Relaxed structures from a DFT study of Cu substituting for Si at the coincidence interface of Si-terminated CoSi2(111) with Ta-terminated WC-type TaN(0001)

They can include metastable forms and reference structures, such as a clean host or a free molecule. Learned potentials proposed many of the starting structures, and made any amorphous part.

A slab (Co35CuN36Si69Ta48), relaxed in r2SCAN with the first 45 atoms held:
189
Lattice="9.3964 3.255 0 -7.5171 6.51 0 0 0 37.41" pbc="T T F"
N -0.974 2.744 13.722
N -3.788 3.32 13.722
N 6.529 3.841 13.749
N 0.934 4.908 13.749
N -1.882 5.469 13.722
N -4.71 6.039 13.749
N -0.03 0.044 13.817
N 4.682 1.687 13.768
N 1.865 2.205 13.768
N 3.722 4.386 13.768
N 2.799 7.108 13.817
N -0.016 7.635 13.817
Ta -1.312 1.146 15.223
Ta 0.571 3.227 15.17
Ta -2.215 3.844 15.227
Ta -5.002 4.412 15.223
Ta 5.255 4.995 15.17
Ta -0.329 5.974 15.223
Ta -3.073 6.565 15.17
Ta 1.574 0.55 15.258
Ta 6.261 2.263 15.258
Ta 3.423 2.759 15.314
Ta 2.434 5.465 15.258
Ta 1.544 8.184 15.473
Si -0.207 0.553 17.38
Si 5.188 3.728 17.352
Si 1.702 3.803 17.352
Si 3.328 7.006 17.38
Si -0.368 7.228 17.38
Si -4.138 7.257 17.352
Si -2.215 3.844 17.686
Co -0.345 2.753 17.779
Co 7.234 2.831 17.846
Co -5.937 5.933 17.846
Co -2.204 6.009 17.779
Co 1.456 6.023 17.846
Co 5.302 6.026 17.779
Co 3.423 2.759 18.279
Si 1.526 1.652 18.813
Si -0.294 4.922 18.784
Si 7.155 4.897 18.784
Si -4.108 4.968 18.784
Si 3.413 4.956 18.813
Si -2.187 8.18 18.813
Si 1.544 8.184 18.778
Ta 1.543 0.589 6.506
Ta -1.275 1.131 6.505
Ta 6.243 2.217 6.506
Ta 3.423 2.76 6.504
Ta 0.604 3.302 6.502
Ta -2.215 3.845 6.5
Ta -5.035 4.388 6.505
Ta 5.302 4.929 6.502
Ta 2.483 5.473 6.506
Ta -0.335 6.016 6.505
Ta -3.155 6.558 6.502
Ta 1.544 8.185 6.511
N -0.022 0.045 7.984
N 4.677 1.676 7.98
N 1.858 2.216 7.98
N -0.962 2.758 7.977
N -3.782 3.303 7.977
N 6.555 3.844 7.98
N 3.735 4.387 7.98
N 0.918 4.93 7.98
N -1.901 5.473 7.977
N -4.721 6.015 7.98
N 2.795 7.101 7.984
N -0.02 7.643 7.984
Ta 1.543 0.589 9.412
Ta -1.275 1.13 9.409
Ta 6.243 2.216 9.412
Ta 3.423 2.759 9.409
Ta 0.605 3.301 9.405
Ta -2.215 3.844 9.401
Ta -5.036 4.388 9.409
Ta 5.301 4.929 9.405
Ta 2.483 5.473 9.412
Ta -0.334 6.016 9.409
Ta -3.154 6.558 9.405
Ta 1.544 8.184 9.424
N -0.024 0.041 10.88
N 4.677 1.679 10.866
N 1.86 2.213 10.866
N -0.964 2.755 10.857
N -3.784 3.306 10.857
N 6.554 3.842 10.863
N 3.732 4.386 10.866
N 0.92 4.93 10.862
N -1.897 5.473 10.857
N -4.722 6.017 10.863
N 2.793 7.104 10.88
N -0.017 7.643 10.88
Ta 1.541 0.589 12.331
Ta -1.28 1.123 12.32
Ta 6.244 2.214 12.331
Ta 3.423 2.759 12.331
Ta 0.607 3.297 12.304
Ta -2.215 3.844 12.299
Ta -5.039 4.396 12.32
Ta 5.297 4.929 12.304
Ta 2.485 5.475 12.331
Ta -0.325 6.014 12.321
Ta -3.152 6.562 12.304
Ta 1.544 8.184 12.376
Si -0.34 2.748 20.259
Si 7.189 2.762 20.268
Si -5.973 6.005 20.267
Si -2.203 6.013 20.258
Si 1.538 6.017 20.268
Si 5.297 6.022 20.259
Si 3.424 2.757 20.471
Co -4.088 4.932 21.03
Co -0.335 4.92 21.031
Co 7.175 4.931 21.03
Co 1.544 8.182 21.04
Co 1.509 1.651 21.072
Co 3.422 4.968 21.072
Co -2.178 8.163 21.072
Si -0.364 0.577 21.848
Si -2.215 3.842 21.839
Si 1.536 3.844 21.848
Si 5.309 3.848 21.847
Si -4.091 7.089 21.848
Si -0.312 7.078 21.849
Si 3.428 7.126 21.848
Si -4.088 4.928 23.349
Si -0.336 4.923 23.35
Si 7.18 4.93 23.349
Si 1.54 1.669 23.379
Si 3.425 4.934 23.38
Si -2.208 8.178 23.378
Si 1.545 8.182 23.362
Co -0.344 0.587 24.142
Co -2.214 3.84 24.126
Co 1.544 3.841 24.14
Co 5.304 3.842 24.14
Co -4.092 7.095 24.14
Co -0.33 7.087 24.142
Co 3.43 7.105 24.142
Si 7.18 2.749 24.889
Si -0.339 2.757 24.886
Si 3.424 2.755 24.891
Si -5.975 6.015 24.889
Si -2.213 6.005 24.886
Si 1.55 6.011 24.889
Si 5.306 6.013 24.888
Si -0.338 0.584 26.443
Si -2.214 3.838 26.423
Si 1.549 3.84 26.441
Si 5.305 3.835 26.441
Si -4.094 7.096 26.44
Si -0.331 7.089 26.444
Si 3.428 7.098 26.444
Co 7.184 2.745 27.195
Co -0.335 2.757 27.195
Co 3.425 2.753 27.196
Co -5.977 6.013 27.195
Co -2.216 6.003 27.197
Co 1.553 6.01 27.196
Co 5.309 6.006 27.199
Si -4.098 4.923 27.946
Si -0.329 4.926 27.945
Si 7.188 4.915 27.946
Si 1.548 1.666 27.971
Si 3.423 4.921 27.973
Si -2.212 8.178 27.97
Si 1.546 8.176 27.97
Si -0.311 2.741 29.504
Si 3.425 2.754 29.494
Si 7.187 2.77 29.497
Si -5.961 5.993 29.497
Si -2.217 6.035 29.507
Si 1.526 6.001 29.497
Si 5.281 5.992 29.507
Co -4.096 4.916 30.214
Co -0.34 4.925 30.214
Co 7.192 4.923 30.215
Co 1.564 1.647 30.254
Co 3.398 4.916 30.256
Co -2.207 8.203 30.253
Co 1.543 8.175 30.255
Si -0.326 0.569 30.89
Si 1.54 3.828 30.891
Si 5.3 3.846 30.892
Si -4.083 7.091 30.891
Si -0.33 7.1 30.888
Si 3.412 7.092 30.89
Cu -2.215 3.836 31.021

A slab (Co35CuN36Si69Ta48), relaxed in r2SCAN with the first 45 atoms held:
189
Lattice="9.3964 3.255 0 -7.5171 6.51 0 0 0 37.41" pbc="T T F"
N -0.974 2.744 13.722
N -3.788 3.32 13.722
N 6.529 3.841 13.749
N 0.934 4.908 13.749
N -1.882 5.469 13.722
N -4.71 6.039 13.749
N -0.03 0.044 13.817
N 4.682 1.687 13.768
N 1.865 2.205 13.768
N 3.722 4.386 13.768
N 2.799 7.108 13.817
N -0.016 7.635 13.817
Ta -1.312 1.146 15.223
Ta 0.571 3.227 15.17
Ta -2.215 3.844 15.227
Ta -5.002 4.412 15.223
Ta 5.255 4.995 15.17
Ta -0.329 5.974 15.223
Ta -3.073 6.565 15.17
Ta 1.574 0.55 15.258
Ta 6.261 2.263 15.258
Ta 3.423 2.759 15.314
Ta 2.434 5.465 15.258
Ta 1.544 8.184 15.473
Si -0.207 0.553 17.38
Si 5.188 3.728 17.352
Si 1.702 3.803 17.352
Si 3.328 7.006 17.38
Si -0.368 7.228 17.38
Si -4.138 7.257 17.352
Si -2.215 3.844 17.686
Co -0.345 2.753 17.779
Co 7.234 2.831 17.846
Co -5.937 5.933 17.846
Co -2.204 6.009 17.779
Co 1.456 6.023 17.846
Co 5.302 6.026 17.779
Co 3.423 2.759 18.279
Si 1.526 1.652 18.813
Si -0.294 4.922 18.784
Si 7.155 4.897 18.784
Si -4.108 4.968 18.784
Si 3.413 4.956 18.813
Si -2.187 8.18 18.813
Si 1.544 8.184 18.778
Ta 1.543 0.589 6.506
Ta -1.275 1.131 6.505
Ta 6.243 2.217 6.506
Ta 3.423 2.76 6.504
Ta 0.605 3.302 6.502
Ta -2.215 3.845 6.5
Ta -5.035 4.388 6.504
Ta 5.302 4.929 6.502
Ta 2.483 5.473 6.506
Ta -0.335 6.016 6.505
Ta -3.155 6.558 6.502
Ta 1.544 8.185 6.511
N -0.022 0.045 7.984
N 4.677 1.676 7.979
N 1.858 2.216 7.979
N -0.962 2.758 7.976
N -3.782 3.303 7.976
N 6.555 3.844 7.979
N 3.735 4.387 7.979
N 0.918 4.93 7.979
N -1.9 5.473 7.976
N -4.721 6.015 7.979
N 2.795 7.101 7.984
N -0.02 7.643 7.984
Ta 1.543 0.589 9.412
Ta -1.275 1.13 9.409
Ta 6.243 2.216 9.412
Ta 3.423 2.759 9.409
Ta 0.605 3.301 9.405
Ta -2.215 3.844 9.4
Ta -5.036 4.388 9.409
Ta 5.301 4.929 9.405
Ta 2.483 5.473 9.412
Ta -0.334 6.016 9.409
Ta -3.154 6.558 9.405
Ta 1.544 8.184 9.424
N -0.024 0.041 10.88
N 4.678 1.679 10.866
N 1.86 2.214 10.866
N -0.964 2.755 10.857
N -3.784 3.306 10.857
N 6.554 3.842 10.862
N 3.732 4.386 10.866
N 0.92 4.93 10.862
N -1.896 5.473 10.857
N -4.722 6.017 10.862
N 2.793 7.104 10.88
N -0.017 7.643 10.88
Ta 1.541 0.589 12.331
Ta -1.28 1.123 12.32
Ta 6.244 2.214 12.331
Ta 3.423 2.759 12.331
Ta 0.607 3.297 12.304
Ta -2.215 3.844 12.299
Ta -5.038 4.396 12.32
Ta 5.297 4.929 12.304
Ta 2.485 5.475 12.331
Ta -0.325 6.014 12.32
Ta -3.152 6.562 12.304
Ta 1.544 8.184 12.376
Si -0.34 2.748 20.261
Si 7.189 2.764 20.268
Si -5.971 6.006 20.269
Si -2.201 6.013 20.258
Si 1.537 6.017 20.269
Si 5.298 6.022 20.26
Si 3.424 2.759 20.471
Co -4.083 4.93 21.031
Co -0.335 4.92 21.034
Co 7.175 4.933 21.033
Co 1.544 8.185 21.037
Co 1.51 1.652 21.072
Co 3.422 4.968 21.071
Co -2.178 8.163 21.07
Si -2.213 3.841 21.844
Si 5.309 3.847 21.845
Si -4.091 7.089 21.844
Si -0.311 7.079 21.846
Si 3.428 7.127 21.841
Si -0.363 0.578 21.854
Si 1.536 3.845 21.854
Si 1.54 1.671 23.379
Si -4.083 4.926 23.352
Si -0.334 4.923 23.355
Si 3.42 4.929 23.378
Si 7.182 4.929 23.355
Si -2.208 8.18 23.376
Si 1.545 8.19 23.359
Co -0.341 0.594 24.148
Co -2.206 3.837 24.142
Co 1.538 3.838 24.147
Co 5.303 3.841 24.135
Co -4.091 7.095 24.135
Co -0.327 7.092 24.136
Co 3.428 7.105 24.127
Si -0.335 2.756 24.929
Si 3.422 2.755 24.888
Si 7.181 2.755 24.885
Si -5.974 6.014 24.883
Si -2.209 6.007 24.88
Si 1.55 6.011 24.883
Si 5.304 6.012 24.877
Si -0.341 0.582 26.446
Si -2.21 3.845 26.442
Si 1.553 3.836 26.444
Si 5.311 3.841 26.439
Si -4.098 7.098 26.438
Si -0.33 7.085 26.442
Si 3.428 7.097 26.427
Co 7.182 2.741 27.191
Co -0.331 2.754 27.219
Co 3.436 2.755 27.193
Co -5.977 6.006 27.184
Co -2.22 6.015 27.187
Co 1.557 6.007 27.184
Co 5.305 6.014 27.181
Si 1.563 1.659 27.974
Si -4.097 4.926 27.954
Si -0.33 4.94 27.966
Si 3.433 4.923 27.96
Si 7.171 4.912 27.967
Si -2.212 8.176 27.977
Si 1.547 8.171 27.96
Si 7.176 2.738 29.488
Si 3.442 2.754 29.488
Si -5.974 6 29.482
Si -2.221 6.023 29.485
Si 1.555 6.01 29.483
Si 5.298 6.011 29.481
Cu -0.331 2.75 29.588
Co -4.1 4.927 30.241
Co 3.436 4.927 30.249
Co 1.545 8.165 30.249
Co 1.584 1.647 30.263
Co 7.15 4.9 30.254
Co -0.337 4.962 30.252
Co -2.212 8.176 30.272
Si -0.332 0.549 30.878
Si 5.306 3.838 30.901
Si -2.239 3.851 30.872
Si 1.573 3.852 30.876
Si -4.093 7.086 30.9
Si -0.328 7.087 30.901
Si 3.426 7.092 30.887

A slab (Co35CuN36Si69Ta48), relaxed in r2SCAN with the first 45 atoms held:
189
Lattice="9.3964 3.255 0 -7.5171 6.51 0 0 0 37.41" pbc="T T F"
N -0.974 2.744 13.722
N -3.788 3.32 13.722
N 6.529 3.841 13.749
N 0.934 4.908 13.749
N -1.882 5.469 13.722
N -4.71 6.039 13.749
N -0.03 0.044 13.817
N 4.682 1.687 13.768
N 1.865 2.205 13.768
N 3.722 4.386 13.768
N 2.799 7.108 13.817
N -0.016 7.635 13.817
Ta -1.312 1.146 15.223
Ta 0.571 3.227 15.17
Ta -2.215 3.844 15.227
Ta -5.002 4.412 15.223
Ta 5.255 4.995 15.17
Ta -0.329 5.974 15.223
Ta -3.073 6.565 15.17
Ta 1.574 0.55 15.258
Ta 6.261 2.263 15.258
Ta 3.423 2.759 15.314
Ta 2.434 5.465 15.258
Ta 1.544 8.184 15.473
Si -0.207 0.553 17.38
Si 5.188 3.728 17.352
Si 1.702 3.803 17.352
Si 3.328 7.006 17.38
Si -0.368 7.228 17.38
Si -4.138 7.257 17.352
Si -2.215 3.844 17.686
Co -0.345 2.753 17.779
Co 7.234 2.831 17.846
Co -5.937 5.933 17.846
Co -2.204 6.009 17.779
Co 1.456 6.023 17.846
Co 5.302 6.026 17.779
Co 3.423 2.759 18.279
Si 1.526 1.652 18.813
Si -0.294 4.922 18.784
Si 7.155 4.897 18.784
Si -4.108 4.968 18.784
Si 3.413 4.956 18.813
Si -2.187 8.18 18.813
Si 1.544 8.184 18.778
Ta 1.543 0.589 6.506
Ta -1.275 1.131 6.505
Ta 6.243 2.217 6.506
Ta 3.423 2.76 6.504
Ta 0.605 3.302 6.502
Ta -2.215 3.845 6.5
Ta -5.035 4.388 6.505
Ta 5.302 4.929 6.502
Ta 2.483 5.473 6.506
Ta -0.335 6.016 6.505
Ta -3.155 6.558 6.502
Ta 1.544 8.185 6.511
N -0.022 0.045 7.985
N 4.677 1.676 7.98
N 1.858 2.216 7.98
N -0.962 2.758 7.977
N -3.782 3.303 7.977
N 6.555 3.844 7.98
N 3.735 4.387 7.98
N 0.918 4.93 7.98
N -1.901 5.473 7.977
N -4.721 6.015 7.98
N 2.795 7.101 7.985
N -0.02 7.643 7.985
Ta 1.543 0.589 9.412
Ta -1.275 1.13 9.409
Ta 6.243 2.216 9.412
Ta 3.423 2.759 9.409
Ta 0.605 3.301 9.405
Ta -2.215 3.844 9.401
Ta -5.036 4.388 9.409
Ta 5.301 4.929 9.405
Ta 2.483 5.473 9.412
Ta -0.334 6.016 9.409
Ta -3.154 6.558 9.405
Ta 1.544 8.184 9.424
N -0.024 0.041 10.88
N 4.678 1.679 10.866
N 1.86 2.213 10.866
N -0.964 2.755 10.858
N -3.784 3.306 10.857
N 6.554 3.842 10.863
N 3.732 4.386 10.866
N 0.92 4.93 10.862
N -1.896 5.473 10.857
N -4.722 6.017 10.863
N 2.793 7.104 10.88
N -0.017 7.643 10.88
Ta 1.541 0.589 12.331
Ta -1.28 1.123 12.32
Ta 6.244 2.214 12.331
Ta 3.423 2.759 12.331
Ta 0.607 3.297 12.304
Ta -2.215 3.844 12.299
Ta -5.038 4.396 12.32
Ta 5.297 4.929 12.304
Ta 2.485 5.475 12.331
Ta -0.325 6.014 12.321
Ta -3.152 6.562 12.304
Ta 1.544 8.184 12.376
Si -0.339 2.749 20.259
Si 7.193 2.764 20.268
Si -5.971 6.007 20.268
Si -2.204 6.016 20.258
Si 1.538 6.015 20.268
Si 5.298 6.023 20.26
Si 3.427 2.759 20.473
Co -4.086 4.932 21.032
Co -0.339 4.92 21.033
Co 7.176 4.934 21.032
Co 1.547 8.181 21.037
Co 1.511 1.654 21.064
Co 3.424 4.968 21.071
Co -2.175 8.166 21.071
Si -0.361 0.577 21.845
Si -2.216 3.843 21.837
Si 1.536 3.847 21.844
Si 5.311 3.851 21.849
Si -4.09 7.091 21.844
Si -0.31 7.08 21.846
Si 3.431 7.125 21.849
Si 1.541 1.67 23.364
Si -4.088 4.93 23.354
Si -0.332 4.926 23.353
Si 3.426 4.935 23.379
Si 7.181 4.93 23.355
Si -2.207 8.179 23.379
Si 1.547 8.184 23.359
Co -0.337 0.586 24.135
Co -2.211 3.844 24.135
Co 1.544 3.839 24.133
Co 5.306 3.84 24.143
Co -4.094 7.1 24.132
Co -0.325 7.091 24.139
Co 3.429 7.106 24.143
Si -0.339 2.757 24.878
Si 3.427 2.76 24.886
Si 7.185 2.753 24.894
Si -5.97 6.012 24.884
Si -2.213 6.013 24.889
Si 1.552 6.008 24.893
Si 5.307 6.013 24.885
Si -0.35 0.574 26.44
Si -2.206 3.835 26.443
Si 5.296 3.839 26.448
Si 1.546 3.86 26.439
Si -4.075 7.088 26.438
Si -0.33 7.094 26.444
Si 3.43 7.106 26.448
Co 7.168 2.748 27.198
Co -0.355 2.764 27.19
Co 3.443 2.766 27.197
Co -5.967 5.99 27.196
Co -2.199 5.999 27.194
Co 1.555 6.026 27.197
Co 5.307 6.01 27.189
Cu 1.544 1.671 27.961
Si -4.077 4.917 27.974
Si -0.322 4.931 27.975
Si 3.429 4.934 27.976
Si 7.174 4.916 27.973
Si -2.209 8.168 27.981
Si 1.539 8.181 27.979
Si 7.173 2.744 29.499
Si -0.343 2.757 29.51
Si 3.439 2.765 29.516
Si -5.967 5.996 29.515
Si -2.195 6.004 29.497
Si 1.547 6.026 29.499
Si 5.306 6.01 29.495
Co 1.55 1.669 30.275
Co -4.074 4.924 30.265
Co -0.316 4.924 30.268
Co 3.422 4.939 30.267
Co 7.179 4.912 30.264
Co -2.216 8.166 30.275
Co 1.54 8.191 30.273
Si -0.335 0.59 30.91
Si -2.201 3.833 30.907
Si 1.554 3.841 30.907
Si 5.294 3.836 30.913
Si -4.094 7.089 30.91
Si -0.332 7.093 30.93
Si 3.429 7.109 30.913
